Relaxed crystal structures

LuFe3Co2 (P6/mmm), relaxed in r2SCAN:
{"group": "P6/mmm", "cell": {"a": 8.588, "c": 3.945}, "sites": [["Lu", "1a", 0, 0, 0], ["Lu", "2c", "1/3", "2/3", 0], ["Fe", "6j", 0.3292, 0, 0], ["Fe", "3g", 0.5, 0, 0.5], ["Co", "6m", 0.1668, 0.3336, 0.5]]}

YFe2Co3 (Cmmm), relaxed in r2SCAN:
{"group": "Cmmm", "cell": {"a": 5.136, "b": 8.455, "c": 3.965}, "sites": [["Y", "2a", 0, 0, 0], ["Co", "4i", 0, 0.34, 0], ["Co", "2c", 0.5, 0, 0.5], ["Fe", "4f", 0.25, 0.25, 0.5]]}

YFe2Co3 (R3m), relaxed in r2SCAN:
{"group": "R3m", "cell": {"a": 4.968, "c": 11.699}, "sites": [["Y", "3a", 0, 0, 0], ["Fe", "3a", 0, 0, 0.2617], ["Fe", "3a", 0, 0, 0.6198], ["Co", "9b", 0.1659, 0.8341, 0.4551]]}
